Relaxed surfaces of TiMn2Al5 (I4/mmm)

Miller indices refer to the conventional cell with roughly a = 3.9 Å, c = 15.3 Å. A slab's termination, or an adsorbate's site, needn't be the most stable one. Unless it was free, the lattice is the bulk crystal's, which may come from another functional.

A (100) slab (25 Al, 10 Mn and 5 Ti atoms, net moment 33.4 μB), relaxed in r2SCAN:
40
Lattice="3.894 0 0 0 15.3403 0 0 0 22.488" pbc="T T F"
Al 1.947 1.978 7.303
Mn 0 3.783 7.281
Al 1.947 5.7 7.285
Al 0 7.67 7.328
Al 1.947 9.64 7.285
Mn 0 11.557 7.281
Al 1.947 13.362 7.303
Ti 0 0 7.39
Al 1.947 0 9.286
Al 0 2.051 9.266
Mn 1.947 3.969 9.257
Al 0 5.657 9.27
Ti 1.947 7.67 9.339
Al 0 9.683 9.27
Mn 1.947 11.371 9.257
Al 0 13.289 9.266
Ti 0 0 11.244
Al 1.947 2.055 11.244
Mn 0 3.722 11.244
Al 1.947 5.595 11.244
Al 0 7.67 11.244
Al 1.947 9.746 11.244
Mn 0 11.618 11.244
Al 1.947 13.285 11.244
Ti 1.947 7.67 13.149
Al 1.947 0 13.202
Al 0 2.051 13.222
Mn 1.947 3.969 13.231
Al 0 5.657 13.218
Al 0 9.683 13.218
Mn 1.947 11.371 13.231
Al 0 13.289 13.222
Ti 0 0 15.098
Al 1.947 1.978 15.185
Mn 0 3.783 15.207
Al 1.947 5.7 15.203
Al 0 7.67 15.16
Al 1.947 9.64 15.203
Mn 0 11.557 15.207
Al 1.947 13.362 15.185

A (100) slab with S added as an adsorbate (50 Al, 20 Mn, 1 S and 10 Ti atoms, net moment 68 μB), relaxed in r2SCAN with the first 48 atoms held:
81
Lattice="7.788 0 0 0 15.3403 0 0 0 22.488" pbc="T T F"
Mn 0 3.783 6.031
Mn 3.894 3.783 6.031
Al 1.947 5.7 6.035
Al 5.841 5.7 6.035
Al 1.947 9.64 6.035
Al 5.841 9.64 6.035
Mn 0 11.557 6.031
Mn 3.894 11.557 6.031
Ti 0 0 6.14
Ti 3.894 0 6.14
Al 1.947 1.978 6.053
Al 5.841 1.978 6.053
Al 0 7.67 6.078
Al 3.894 7.67 6.078
Al 1.947 13.362 6.053
Al 5.841 13.362 6.053
Al 1.947 0 8.036
Al 5.841 0 8.036
Al 0 2.051 8.016
Al 3.894 2.051 8.016
Mn 1.947 3.969 8.007
Mn 5.841 3.969 8.007
Al 0 5.657 8.02
Al 3.894 5.657 8.02
Al 0 9.683 8.02
Al 3.894 9.683 8.02
Mn 1.947 11.371 8.007
Mn 5.841 11.371 8.007
Al 0 13.289 8.016
Al 3.894 13.289 8.016
Ti 1.947 7.67 8.089
Ti 5.841 7.67 8.089
Ti 0 0 9.994
Ti 3.894 0 9.994
Al 1.947 2.055 9.994
Al 5.841 2.055 9.994
Mn 0 3.722 9.994
Mn 3.894 3.722 9.994
Al 1.947 5.595 9.994
Al 5.841 5.595 9.994
Al 0 7.67 9.994
Al 3.894 7.67 9.994
Al 1.947 9.746 9.994
Al 5.841 9.746 9.994
Mn 0 11.618 9.994
Mn 3.894 11.618 9.994
Al 1.947 13.285 9.994
Al 5.841 13.285 9.994
Al 0 5.656 11.947
Al 3.894 5.654 11.931
Ti 1.952 7.655 11.923
Ti 5.836 7.655 11.923
Al 0 9.694 11.944
Al 1.946 -0.001 11.952
Al 5.842 -0.001 11.952
Al 3.894 2.046 11.968
Al 0 2.057 11.98
Mn 1.952 3.98 11.997
Mn 5.836 3.98 11.997
Al 3.894 9.674 11.978
Mn 1.951 11.369 11.987
Mn 5.837 11.369 11.987
Al 0 13.287 11.976
Al 3.894 13.288 11.974
Ti 3.894 15.334 13.847
Al 1.956 1.974 13.933
Al 5.832 1.974 13.933
Al 3.894 7.644 13.946
Al 0 7.733 13.903
Al 1.947 13.36 13.939
Al 5.841 13.36 13.939
Ti 0 15.339 13.855
Mn 0 3.768 13.973
Mn 3.894 3.772 13.961
Al 1.965 5.697 13.95
Al 5.823 5.697 13.95
Al 1.95 9.641 13.965
Al 5.838 9.641 13.965
Mn 0 11.546 13.967
Mn 3.894 11.556 13.974
S 0 5.839 15.416

A (100) slab (50 Al, 20 Mn and 10 Ti atoms, net moment 67.8 μB), relaxed in r2SCAN with the first 48 atoms held:
80
Lattice="7.788 0 0 0 15.3403 0 0 0 22.488" pbc="T T F"
Mn 0 3.783 6.031
Mn 3.894 3.783 6.031
Al 1.947 5.7 6.035
Al 5.841 5.7 6.035
Al 1.947 9.64 6.035
Al 5.841 9.64 6.035
Mn 0 11.557 6.031
Mn 3.894 11.557 6.031
Ti 0 0 6.14
Ti 3.894 0 6.14
Al 1.947 1.978 6.053
Al 5.841 1.978 6.053
Al 0 7.67 6.078
Al 3.894 7.67 6.078
Al 1.947 13.362 6.053
Al 5.841 13.362 6.053
Al 1.947 0 8.036
Al 5.841 0 8.036
Al 0 2.051 8.016
Al 3.894 2.051 8.016
Mn 1.947 3.969 8.007
Mn 5.841 3.969 8.007
Al 0 5.657 8.02
Al 3.894 5.657 8.02
Al 0 9.683 8.02
Al 3.894 9.683 8.02
Mn 1.947 11.371 8.007
Mn 5.841 11.371 8.007
Al 0 13.289 8.016
Al 3.894 13.289 8.016
Ti 1.947 7.67 8.089
Ti 5.841 7.67 8.089
Ti 0 0 9.994
Ti 3.894 0 9.994
Al 1.947 2.055 9.994
Al 5.841 2.055 9.994
Mn 0 3.722 9.994
Mn 3.894 3.722 9.994
Al 1.947 5.595 9.994
Al 5.841 5.595 9.994
Al 0 7.67 9.994
Al 3.894 7.67 9.994
Al 1.947 9.746 9.994
Al 5.841 9.746 9.994
Mn 0 11.618 9.994
Mn 3.894 11.618 9.994
Al 1.947 13.285 9.994
Al 5.841 13.285 9.994
Ti 1.947 7.67 11.901
Ti 5.841 7.67 11.901
Al 1.947 0 11.951
Al 5.841 0 11.951
Al 0 2.05 11.974
Al 3.894 2.051 11.974
Mn 1.947 3.97 11.985
Mn 5.841 3.97 11.985
Al 0 5.66 11.968
Al 3.894 5.66 11.969
Al 0 9.68 11.968
Al 3.894 9.68 11.969
Mn 1.947 11.37 11.985
Mn 5.841 11.37 11.985
Al 0 13.29 11.975
Al 3.894 13.29 11.974
Ti 3.894 -0.001 13.85
Ti 0 0 13.851
Al 1.947 1.976 13.938
Al 5.841 1.976 13.938
Al 0 7.673 13.912
Al 3.894 7.667 13.913
Al 1.947 13.364 13.938
Al 5.841 13.364 13.938
Mn 0 3.784 13.967
Mn 3.894 3.785 13.968
Al 1.945 5.704 13.958
Al 5.843 5.704 13.958
Al 1.949 9.636 13.958
Al 5.839 9.636 13.958
Mn 0 11.554 13.967
Mn 3.894 11.557 13.966
